Relaxed surfaces of BiPbAl2O5F (P4/m)

Miller indices refer to the conventional cell with roughly a = 12.2 Å, c = 3.6 Å. A slab's termination, or an adsorbate's site, needn't be the most stable one. Unless it was free, the lattice is the bulk crystal's, which may come from another functional.

A (110) slab (16 Al, 8 Bi, 8 F, 40 O and 8 Pb atoms), relaxed in r2SCAN:
80
Lattice="3.634 0 0 0 17.1241 0 0 0 31.0452" pbc="T T F"
Pb 1.817 14.376 7.291
Bi 0 5.679 7.47
O 0 3.771 7.92
F 1.817 12.343 8.138
O 0 14.569 8.515
O 1.817 6.121 8.558
Pb 1.817 0.327 9.229
O 1.817 10.162 9.444
O 0 1.591 9.505
Al 0 3.362 9.688
Bi 0 9.002 9.695
Al 1.817 11.977 9.937
O 1.817 3.531 10.169
O 0 12.036 10.183
O 0 5.301 10.286
Al 0 14.238 10.336
Al 1.817 5.496 10.412
O 1.817 13.885 10.441
O 0 16.062 10.701
F 1.817 7.331 10.8
F 1.817 1.168 11.606
O 0 9.58 11.633
O 1.817 11.803 11.941
Al 1.817 2.994 12.039
O 0 3.228 12.1
Al 0 11.388 12.084
O 0 13.687 12.247
O 1.817 4.979 12.273
Al 1.817 13.678 12.473
Bi 0 16.685 12.627
Al 0 5.108 12.746
O 0 6.878 12.999
O 1.817 15.507 12.993
Pb 1.817 8.241 13.067
O 1.817 2.397 13.88
O 0 11.089 13.852
F 1.817 13.303 14.315
O 0 4.652 14.525
Bi 0 2.707 15.067
Pb 1.817 11.013 15.192
Pb 1.817 6.111 15.853
Bi 0 14.417 15.978
O 0 12.473 16.521
F 1.817 3.821 16.73
O 0 6.035 17.194
O 1.817 14.727 17.165
Pb 1.817 8.883 17.978
O 0 10.246 18.046
O 1.817 1.617 18.052
Al 0 12.016 18.3
Bi 0 0.439 18.418
Al 1.817 3.446 18.572
O 0 3.438 18.798
O 1.817 12.145 18.772
O 0 13.897 18.945
Al 0 5.736 18.961
Al 1.817 14.13 19.006
O 1.817 5.321 19.104
O 0 7.544 19.412
F 1.817 15.956 19.439
F 1.817 9.793 20.245
O 0 1.062 20.344
O 1.817 3.239 20.604
Al 1.817 11.628 20.633
Al 0 2.886 20.709
O 0 11.823 20.76
O 0 5.088 20.862
O 1.817 13.594 20.876
Al 1.817 5.147 21.108
Bi 0 8.122 21.351
Al 0 13.762 21.357
O 0 15.533 21.54
O 1.817 6.963 21.601
Pb 1.817 16.797 21.816
O 0 2.555 22.53
O 1.817 11.003 22.487
F 1.817 4.781 22.907
O 0 13.353 23.125
Bi 0 11.445 23.576
Pb 1.817 2.748 23.755

A (101) slab (24 Al, 12 Bi, 12 F, 60 O and 12 Pb atoms), relaxed in r2SCAN with the first 44 atoms held:
120
Lattice="12.1085 0 0 0 12.6421 0 0 0 25.0233" pbc="T T F"
O 7.363 2.292 10.711
O 1.248 8.648 10.7
O 4.745 1.887 10.832
O 10.861 8.172 10.843
Al 6.424 0.524 11.241
Bi 9.836 0.516 11.244
Pb 4.145 6.947 11.211
Al 0.306 6.994 11.196
Pb 7.582 6.582 11.32
Bi 1.643 12.554 11.425
F 1.903 6.014 11.49
O 8.046 12.276 11.508
O 11.544 5.368 11.684
O 5.428 11.737 11.67
O 2.564 10.84 11.939
F 8.556 4.434 11.965
O 11.897 10.186 12.135
O 5.806 3.807 12.153
O 2.878 3.152 12.349
O 8.982 9.532 12.332
Al 7.532 2.905 12.424
Al 1.634 9.287 12.405
Al 4.576 2.318 12.6
Al 10.474 8.578 12.618
O 9.231 2.071 12.674
O 3.126 8.333 12.692
O 6.303 1.416 12.87
O 0.211 7.679 12.888
F 3.553 0.789 13.059
O 9.545 7.025 13.084
O 0.565 12.497 13.339
O 6.68 6.128 13.353
O 4.062 5.589 13.515
F 10.206 11.851 13.533
Bi 10.466 5.311 13.599
Pb 4.526 11.283 13.703
Bi 2.273 4.707 13.78
Al 5.685 4.699 13.782
Pb 7.963 10.918 13.813
Al 11.802 10.871 13.827
O 7.363 3.336 14.191
O 1.248 9.693 14.181
O 4.745 2.931 14.313
O 10.861 9.217 14.323
F 1.287 5.797 6.867
O 7.497 0.905 7.246
Bi 9.456 0.192 7.433
O 10.67 6.718 7.517
Pb 8.402 6.23 7.801
Bi 0.695 10.671 7.775
Al 12.082 5.756 7.906
O 2.133 9.309 8.01
O 5.549 10.831 7.984
Al 6.761 12.004 8.043
Pb 4.694 5.479 8.15
O 8.373 11.24 8.098
F 8.395 3.411 8.333
O 11.813 4.191 8.61
O 5.716 2.777 8.658
O 11.515 9.282 8.654
O 2.926 2.185 8.826
Al 7.408 2.026 8.864
O 8.811 8.202 8.859
Al 10.512 7.729 9.041
O 3.333 7.099 9.123
Al 1.847 7.979 9.113
O 9.227 1.18 9.238
Al 4.516 1.441 9.169
O 0.452 6.799 9.305
F 3.641 12.485 9.287
O 6.259 0.437 9.371
O 6.419 5.242 9.722
O 9.556 5.894 9.721
O 0.616 11.334 9.795
Pb 4.555 10.419 9.882
Bi 10.423 4.087 10.143
O 4.008 4.518 10.062
Bi 2.2 3.506 10.201
Pb 8.031 9.846 10.227
F 10.192 10.851 10.203
Al 5.683 3.653 10.32
Al 11.727 9.853 10.405
Al 0.382 8.012 14.618
Al 6.426 1.57 14.703
Bi 9.909 1.717 14.822
F 1.916 7.014 14.82
Pb 4.077 8.019 14.796
Bi 1.685 1.136 14.881
O 8.1 0.705 14.961
Pb 7.553 7.446 15.142
O 11.492 6.531 15.229
O 2.553 11.971 15.303
O 5.69 12.623 15.302
O 5.849 4.786 15.652
F 8.468 5.38 15.736
O 11.657 11.066 15.718
O 2.881 4.043 15.786
Al 7.593 3.782 15.855
Al 10.262 9.886 15.91
O 8.776 10.765 15.9
Al 1.597 10.136 15.983
O 9.183 3.038 16.197
Al 4.701 3.196 16.159
O 3.298 9.663 16.164
O 0.295 1.032 16.413
O 6.393 2.446 16.365
O 0.594 8.583 16.369
F 3.714 1.812 16.69
O 3.736 6.625 16.925
Pb 7.414 12.386 16.874
Al 5.347 5.861 16.98
O 6.56 7.034 17.039
O 9.976 8.556 17.013
Al 0.027 12.109 17.117
Bi 11.413 7.194 17.248
Pb 3.706 11.635 17.222
O 1.438 11.147 17.507
Bi 2.653 5.031 17.59
O 4.611 4.318 17.777
F 10.821 12.068 18.156

A (111) slab (32 Al, 16 Bi, 16 F, 80 O and 16 Pb atoms), relaxed in r2SCAN with the first 60 atoms held:
160
Lattice="12.6421 0 0 1.0446 12.5989 0 0 0 27.5099" pbc="T T F"
O 6.514 3.784 11.392
O 10.571 6.423 11.443
Al 7.943 2.708 11.529
Bi 12.73 11.113 11.492
F 6.628 11.345 11.627
Al 4.064 7.633 11.733
O 2.456 9.134 11.662
O 9.711 1.659 11.779
O 5.617 6.611 11.924
Pb 4.651 0.978 11.977
Pb 1.724 4.89 12.188
O 1.802 11.856 12.24
O 9.306 4.209 12.386
Al 3.355 10.834 12.432
F 0.792 7.122 12.538
O 4.963 9.333 12.502
Al 11.074 3.16 12.636
Bi 7.331 7.354 12.673
O 9.49 12.044 12.721
O 12.503 2.084 12.773
Pb 5.016 4.251 13.032
O 12.787 9.548 13.033
O 4.309 12.188 13.119
O 7.791 2.313 13.342
O 11.964 4.645 13.341
Al 1.771 8.576 13.262
Al 9.28 1.008 13.431
O 3.425 7.534 13.479
Bi 11.082 6.438 13.581
F 11.853 12.497 13.59
F 7.163 5.008 13.92
Bi 7.935 11.068 13.929
O 2.949 9.972 14.031
Al 8.693 3.898 14.079
O 6.008 0.262 14.169
O 10.181 2.593 14.168
Al 4.603 8.93 14.248
O 2.065 5.317 14.391
Pb 0.314 0.656 14.478
O 6.23 7.958 14.476
O 5.469 2.822 14.737
O 9.527 5.461 14.788
Bi 11.685 10.151 14.837
Al 6.898 1.747 14.874
O 1.411 8.173 15.007
F 5.583 10.383 14.972
O 8.666 0.698 15.124
Al 3.019 6.672 15.078
Pb 3.606 0.017 15.322
O 4.573 5.65 15.27
Pb 0.679 3.928 15.533
O 13.399 10.894 15.585
O 8.261 3.247 15.731
O 3.919 8.371 15.848
Al 2.311 9.872 15.777
F 12.389 6.161 15.883
Al 10.029 2.198 15.981
Bi 6.287 6.393 16.018
O 11.458 1.123 16.118
O 8.445 11.083 16.067
F 10.336 5.823 6.104
O 8.691 2.497 7.118
Bi 9.671 0.786 7.342
Pb 0.473 2.532 7.408
O 5.529 12.008 7.408
Al 10.824 5.719 7.689
O 4.079 7.449 7.664
O 8.224 9.951 7.816
Bi 1.683 11.293 7.806
O 12.132 4.559 7.938
Al 6.909 11.063 7.931
Pb 5.089 1.609 8.031
F 7.932 12.523 8.204
O 11.153 1.896 8.317
O 6.71 3.899 8.288
O 3.383 10.228 8.299
Al 8.401 3.705 8.36
O 11.217 7.258 8.434
O 1.826 0.19 8.499
O 6.69 7.468 8.546
Al 5.185 8.377 8.558
O 9.538 5.09 8.74
Pb 2.787 6.093 8.689
Al 4.411 11.764 8.944
O 5.894 10.147 9.081
F 1.798 8.165 9.229
Bi 8.397 8.35 9.165
O 9.453 0.418 9.424
O 1.058 3.016 9.46
Al 12.494 4.259 9.632
Pb 5.807 5.176 9.739
O 1.22 10.561 9.721
O 4.271 0.536 9.755
O 8.869 3.121 9.993
Al 2.82 9.52 9.952
Al 10.396 1.903 10.106
O 4.444 8.499 10.173
O 13.067 5.764 10.265
Bi 12.087 7.565 10.258
F 11.86 0.801 10.459
Bi 8.948 12.067 10.596
O 11.211 3.612 10.704
Al 9.619 4.886 10.685
F 8.11 5.921 10.673
O 4.007 10.947 10.661
O 6.995 1.22 10.913
Al 5.653 9.884 10.927
O 3.13 6.272 11.003
O 7.271 8.913 11.074
Pb 1.369 1.442 11.164
Pb 3.962 3.464 16.346
O 11.745 8.593 16.436
O 3.244 11.233 16.507
O 10.977 3.686 16.597
Al 0.722 7.622 16.583
Al 8.353 0.021 16.825
O 6.762 1.295 16.806
O 2.367 6.559 16.849
F 10.907 11.585 16.837
Bi 10.069 5.439 16.914
F 6.112 4.105 17.051
O 5.949 11.741 17.245
O 1.93 9.006 17.337
Bi 6.93 9.94 17.252
Al 7.577 3.004 17.403
O 9.103 1.786 17.517
Al 3.555 7.985 17.558
O 1.059 4.371 17.755
O 5.155 6.944 17.789
Pb 13.21 12.329 17.771
Al 5.478 0.647 17.878
O 4.272 1.89 18.05
O 8.519 4.488 18.086
Bi 10.62 9.155 18.345
F 4.577 9.341 18.281
O 13.123 7.358 18.429
Al 1.963 5.741 18.566
Pb 3.588 11.412 18.821
O 9.479 12.416 18.77
O 3.504 4.717 19.011
Al 1.189 9.128 18.952
O 12.327 10.037 18.964
Al 9.571 1.201 19.15
O 7.8 10.247 19.075
O 11.262 1.008 19.221
O 6.819 3.01 19.193
O 2.992 7.277 19.211
F 11.085 4.982 19.306
Pb 12.883 3.298 19.479
O 5.84 0.347 19.572
Al 12.108 6.442 19.579
Bi 4.692 6.213 19.704
O 10.792 7.554 19.694
O 2.296 10.057 19.846
Al 8.192 11.786 19.821
Pb 4.857 2.374 20.102
O 0.846 5.497 20.102
Bi 8.301 4.121 20.168
O 9.281 2.409 20.392
F 8.681 11.682 21.406

A (211) slab (32 Al, 16 Bi, 16 F, 80 O and 16 Pb atoms), relaxed in r2SCAN with the first 71 atoms held:
160
Lattice="12.6421 0 0 -2.0892 13.9669 0 0 0 28.2173" pbc="T T F"
Al 2.816 2.992 11.507
Al 7.943 9.898 11.5
F 7.163 13.216 11.51
O 2.065 13.769 11.616
O 9.49 6.751 11.656
O 11.616 0.188 11.789
O 4.309 7.137 11.829
Al 5.648 3.947 11.938
F -0.789 7.69 11.935
Al -1.568 11.008 11.946
O 6.662 0.665 11.988
F 1.836 1.461 12.048
Bi 8.376 1.72 11.975
Pb 1.359 8.855 12.008
O 7.053 8.359 12.077
Al 3.355 5.701 12.325
O 4.47 2.423 12.406
O 9.711 9.348 12.428
Al 8.693 12.558 12.418
O 7.274 3.435 12.796
O -0.139 10.358 12.814
O 2.456 3.966 13.011
O 7.791 10.926 13.044
Pb 4.651 9.017 13.055
Bi 7.935 6.939 13.198
Bi 12.126 1.734 13.265
O 10.181 11.714 13.419
Pb 0.679 13.624 13.408
O 4.963 4.708 13.452
O 5.469 12.282 13.649
O 0.145 5.239 13.667
Al 9.28 10.083 14.045
O 8.261 13.292 14.035
Al 4.064 2.973 14.138
O 2.949 6.25 14.056
O 0.366 0.315 14.386
F 5.583 7.212 14.415
F 8.208 0.984 14.528
Al 1.771 4.727 14.524
Bi -0.957 6.954 14.488
O 0.757 8.009 14.475
Al 6.898 11.633 14.517
Pb 3.971 13.786 14.454
O 3.11 1.537 14.634
O 8.445 8.486 14.674
O 10.571 1.923 14.807
O 3.265 8.872 14.847
O 5.617 2.4 15.006
Bi 7.331 3.454 14.993
Al 4.603 5.682 14.956
F 10.809 9.424 14.952
Pb 0.314 10.59 15.026
Al 10.029 12.742 14.963
F 0.792 3.196 15.065
O 6.008 10.093 15.094
Al 2.311 7.436 15.342
Al 9.737 0.326 15.436
O 3.425 4.158 15.424
O 8.666 11.083 15.445
O 6.23 5.17 15.813
O -1.184 12.093 15.831
O 1.411 5.701 16.028
Pb 3.606 10.752 16.072
O 6.746 12.661 16.062
Bi 6.89 8.674 16.215
Bi 11.082 3.469 16.282
Pb 1.724 1.392 16.425
O 9.137 13.449 16.436
O 3.919 6.442 16.47
O 6.514 0.05 16.667
O -0.9 6.973 16.685
Bi -1.485 10.862 6.858
O 2.344 2.05 7.34
O -0.19 9.526 7.614
O 6.981 1.565 7.843
O 6.856 9.038 7.802
O 9.705 9.701 7.806
Pb 2.194 7.137 8.093
O 4.638 3.343 8.324
O 3.365 12.477 8.34
Bi 9.022 1.095 8.372
Al 8.388 8.587 8.363
Pb 6.055 10.92 8.384
Al 3.601 1.66 8.506
F 7.39 4.201 8.527
O 8.427 6.853 8.471
Bi 1.033 3.021 8.633
O 2.049 4.831 8.564
O 10.849 11.964 8.63
Al 4.195 13.947 8.562
F 8.269 11.702 8.653
Al 6.281 2.947 8.837
O 4.128 6.336 8.8
F 0.679 13.876 8.762
Al 3.749 4.659 9.145
Al -0.491 8.781 9.174
O 5.795 13.58 9.233
O 5.038 0.948 9.36
Al 9.655 10.783 9.393
O 10.968 7.43 9.531
Bi 9.574 5.752 9.663
O 1.085 8.304 9.714
O 2.771 2.329 9.873
Pb 1.801 12.201 9.915
O 9.047 2.305 9.98
O 8.805 9.182 10.048
Pb 5.708 7.361 10.057
Bi -1.687 13.721 10.154
O -1.396 9.837 10.344
O 6.157 2.803 10.593
O 6.505 10.543 10.604
O 0.962 3.5 10.913
O 3.942 4.485 10.958
O 9.436 11.586 11.005
Al 10.319 8.33 11.08
Al 5.183 1.23 11.203
F 6.546 5.405 11.271
O -0.652 12.5 11.337
Bi 0.099 5.281 11.491
Pb 5.1 12.109 11.468
O 1.814 6.316 11.556
O 9.046 0.95 16.913
O 1.973 7.974 17.078
Al 8.306 11.753 17.071
Pb 5.051 1.741 17.246
Al 3.065 4.711 17.212
O -0.469 9.785 17.327
O 12.133 2.109 17.379
Al 5.897 13.447 17.44
O 7.454 10.185 17.596
O 2.107 3.245 17.699
O 9.563 3.508 17.681
Al 0.87 6.438 17.664
F 4.371 8.955 17.673
O 2.119 10.644 17.841
O 4.648 4.058 17.926
Al 1.126 9.263 17.924
Al 11.468 0.537 17.995
F 7.147 2.715 17.952
Al 3.674 7.285 17.963
F 9.783 11.271 18.009
Pb -0.711 12.246 18.045
Bi 6.257 5.3 18.087
Bi 10.992 8.303 18.075
O 4.972 11.971 18.237
Al 8.854 1.992 18.273
F -0.112 5.072 18.335
O 2.463 5.958 18.463
O 7.541 12.544 18.617
O 0.316 0.102 18.734
O 5.175 6.867 18.828
O 0.261 7.878 18.882
O 7.864 0.577 19.136
O 10.256 1.151 19.167
Pb 0.644 2.964 19.255
Bi 6.304 10.822 19.377
Pb 4.086 13.257 19.93
Al 7.253 13.736 20.023
O 5.966 12.526 20.747
F 8.203 13.709 21.404

A (111) slab (32 Al, 16 Bi, 16 F, 80 O and 16 Pb atoms), relaxed in r2SCAN with the first 69 atoms held:
160
Lattice="12.6421 0 0 1.0446 12.5989 0 0 0 28.7719" pbc="T T F"
Pb 5.695 1.94 11.506
Pb 2.769 5.851 11.717
O 1.802 0.218 11.77
O 10.35 5.17 11.915
O 6.008 10.294 12.032
Al 4.4 11.795 11.961
F 1.836 8.084 12.068
Al 12.118 4.121 12.165
Bi 8.376 8.316 12.203
O 9.49 0.407 12.251
O 0.905 3.046 12.303
O 4.309 0.551 12.648
Pb 6.06 5.212 12.561
O 1.19 10.509 12.563
Al 2.816 9.537 12.791
O 8.836 3.275 12.871
O 13.008 5.606 12.87
Al 10.324 1.97 12.961
O 4.47 8.495 13.008
F 11.853 0.86 13.119
Bi 12.126 7.399 13.11
F 8.208 5.97 13.45
Bi 8.979 12.029 13.458
Al 9.737 4.86 13.608
O 3.994 10.933 13.56
O 7.053 1.223 13.698
O 11.226 3.554 13.698
Al 5.648 9.891 13.777
O 3.11 6.278 13.92
Pb 1.359 1.617 14.007
O 7.274 8.919 14.006
O 6.514 3.784 14.266
O 10.571 6.423 14.318
Al 7.943 2.708 14.403
Bi 12.73 11.113 14.366
O 2.456 9.134 14.537
F 6.628 11.345 14.501
Al 4.064 7.633 14.607
O 9.711 1.659 14.654
O 5.617 6.611 14.799
Pb 4.651 0.978 14.852
Pb 1.724 4.89 15.062
O 1.802 11.856 15.115
O 9.306 4.209 15.26
Al 3.355 10.834 15.306
F 0.792 7.122 15.413
O 4.963 9.333 15.377
Al 11.074 3.16 15.511
Bi 7.331 7.354 15.548
O 12.503 2.084 15.648
O 9.49 12.044 15.596
Pb 5.016 4.251 15.906
O 12.787 9.548 15.908
O 4.309 12.188 15.994
Al 1.771 8.576 16.136
O 7.791 2.313 16.216
O 11.964 4.645 16.215
Al 9.28 1.008 16.306
O 3.425 7.534 16.353
Bi 11.082 6.438 16.455
F 11.853 12.497 16.464
F 7.163 5.008 16.795
Bi 7.935 11.068 16.804
O 2.949 9.972 16.906
O 6.008 0.262 17.043
O 10.181 2.593 17.043
Al 8.693 3.898 16.953
Al 4.603 8.93 17.122
O 2.065 5.317 17.265
O 5.135 8.364 7.14
Bi 2.584 12.425 7.469
O 4.42 11.453 7.879
O 7.76 8.357 8.078
Al 6.217 9.278 8.053
Pb 3.754 7.032 8.182
O 2.654 1.286 8.33
O 7.194 10.87 8.527
O 1.794 4.282 8.567
O 11.787 6.381 8.644
F 2.88 9.171 8.639
Bi 9.015 9.811 8.692
Al 4.1 0.366 8.853
O 10.439 1.4 8.986
Al 0.615 5.354 9.11
O 2.194 11.488 9.296
O 5.268 1.477 9.353
F 12.781 2.099 9.4
Pb 7.073 6.182 9.363
Bi 12.635 8.162 9.448
O 9.919 4.198 9.53
Al 3.813 10.466 9.462
Al 11.179 2.861 9.69
O 1.485 6.817 9.671
O 5.471 9.471 9.661
F 9.309 6.868 9.856
Bi 8.926 0.536 10.039
Pb 2.288 2.829 10.139
Al 10.708 5.733 10.183
O 5.028 11.845 10.236
O 12.262 4.543 10.331
O 4.297 7.143 10.437
Al 6.654 10.85 10.442
O 8.025 2.252 10.505
O 8.313 9.869 10.669
O 7.612 4.871 10.993
O 11.487 7.413 11.026
Al 8.963 3.703 11.07
Bi 1.091 12.162 11.084
F 7.603 12.256 11.081
Al 5.049 8.576 11.249
O 3.534 10.027 11.192
O 6.688 7.594 11.326
O 10.834 2.642 11.391
Pb 0.401 0.539 17.199
O 6.241 7.981 17.343
O 9.557 5.463 17.666
F 5.609 10.442 17.73
Al 6.88 1.816 17.781
O 5.313 2.738 17.776
O 1.463 8.073 17.806
Bi 11.663 9.918 17.852
O 8.838 0.689 18.026
Al 3.023 6.631 17.958
O 4.604 5.701 18.072
Pb 4.768 12.581 18.1
Pb 0.595 3.942 18.265
O 7.987 3.245 18.507
O 13.399 10.851 18.494
O 3.908 8.659 18.745
Al 2.399 9.854 18.708
Al 10.231 2.093 18.844
O 8.643 11.011 18.894
O 11.673 1.059 18.986
Bi 6.238 6.476 19.031
O 11.859 8.366 19.186
F 12.691 5.987 19.291
O 11.024 3.687 19.368
Al 0.902 7.65 19.427
O 6.754 1.079 19.453
O 3.115 11.386 19.459
Al 8.375 0.149 19.697
O 2.48 6.648 19.724
Pb 4.371 3.19 19.763
Bi 10.155 5.493 19.826
F 10.832 11.64 20.082
O 1.843 8.982 20.241
O 9.173 1.722 20.334
Al 8.031 3.097 20.259
Al 3.552 7.998 20.375
Pb 13.149 12.07 20.396
O 6.095 11.269 20.497
O 5.147 7.172 20.586
Bi 7.867 10.199 20.648
Al 5.787 0.335 20.691
O 8.634 4.62 20.836
O 4.328 1.202 20.938
F 6.443 3.202 20.968
O 8.401 12.126 21.29
Pb 3.996 11.504 21.447
F 3.994 9.157 21.669

A (101) slab (24 Al, 12 Bi, 12 F, 60 O and 12 Pb atoms), relaxed in r2SCAN with the first 50 atoms held:
120
Lattice="12.1085 0 0 0 12.6421 0 0 0 25.2661" pbc="T T F"
Al 6.424 0.524 10.632
Bi 9.836 0.516 10.634
Pb 4.145 6.947 10.601
Al 0.306 6.994 10.587
Pb 7.582 6.582 10.711
Bi 1.643 12.554 10.815
F 1.903 6.014 10.881
O 8.046 12.276 10.899
O 11.544 5.368 11.075
O 5.428 11.737 11.061
O 2.564 10.84 11.33
F 8.556 4.434 11.355
O 5.806 3.807 11.544
O 11.897 10.186 11.526
O 2.878 3.152 11.74
O 8.982 9.532 11.722
Al 7.532 2.905 11.814
Al 1.634 9.287 11.796
Al 4.576 2.318 11.99
Al 10.474 8.578 12.008
O 9.231 2.071 12.064
O 3.126 8.333 12.082
O 6.303 1.416 12.261
O 0.211 7.679 12.278
F 3.553 0.789 12.449
O 9.545 7.025 12.475
O 6.68 6.128 12.744
O 0.565 12.497 12.729
O 4.062 5.589 12.906
F 10.206 11.851 12.923
Bi 10.466 5.311 12.989
Pb 4.526 11.283 13.094
Bi 2.273 4.707 13.17
Al 5.685 4.699 13.173
Pb 7.963 10.918 13.203
Al 11.802 10.871 13.218
O 7.363 3.336 13.582
O 1.248 9.693 13.571
O 4.745 2.931 13.703
O 10.861 9.217 13.714
Al 6.424 1.568 14.112
Bi 9.836 1.56 14.115
Al 0.306 8.039 14.067
Pb 4.145 7.991 14.082
Pb 7.582 7.626 14.191
Bi 1.643 0.957 14.296
O 8.046 0.678 14.379
F 1.903 7.059 14.361
O 5.428 0.139 14.541
O 11.544 6.412 14.556
Pb 6.592 4.697 7.135
F 8.138 2.914 7.224
Bi 1.135 11.076 7.295
O 0.311 9.236 7.936
O 2.793 10.041 7.874
O 5.764 2.775 8.033
O 9.186 8.523 8.102
F 3.914 12.501 8.057
O 2.966 2.115 8.353
Al 4.619 1.434 8.536
Al 7.592 1.757 8.476
Al 2.016 8.568 8.524
O 6.318 0.403 8.733
O 3.166 7.344 8.657
Al 10.299 7.405 8.718
O 9.229 1.153 8.763
O 11.93 6.438 8.772
O 9.393 5.882 8.922
Pb 4.98 10.748 9.132
Bi 10.913 4.582 9.214
O 6.718 5.024 9.219
F 10.333 10.733 9.344
O 0.599 11.447 9.274
O 4.166 4.563 9.519
Bi 2.392 3.644 9.579
Pb 8.238 9.846 9.561
Al 11.831 9.821 9.748
Al 5.721 3.619 9.761
O 7.279 2.386 10.108
O 1.234 8.614 10.13
O 10.881 8.194 10.224
O 4.785 1.796 10.274
O 2.565 11.833 14.742
O 5.826 4.831 15.045
F 8.418 5.483 15.007
O 11.768 11.195 14.978
O 2.928 4.24 15.223
Al 7.545 3.926 15.307
Al 1.647 10.308 15.284
O 9.028 10.737 15.303
Al 10.514 9.702 15.449
O 9.293 3.157 15.479
Al 4.595 3.32 15.471
O 3.18 9.382 15.598
O 6.284 2.465 15.708
O 0.333 8.798 15.705
O 9.558 8.165 15.841
O 0.455 0.872 15.982
F 3.614 1.925 16.029
O 6.369 7.291 16.211
Al 5.389 5.917 16.398
Bi 10.534 6.579 16.599
Al 11.978 11.928 16.601
Pb 4.528 12.437 16.606
O 3.77 6.704 16.736
O 1.223 10.815 17.038
Bi 2.649 5.013 17.133
O 4.637 4.336 17.155
O 10.891 10.291 17.22
O 7.609 3.789 17.319
Al 6.739 2.1 17.395
Pb 8.783 11.272 17.391
F 10.702 0.152 17.504
Pb 3.938 8.897 17.526
Al 0.292 9.178 17.451
Bi 9.532 2.877 17.557
O 8.295 1.271 17.651
O 5.499 1.139 18.01
O 11.629 7.628 17.951
F 1.793 8.662 18.329
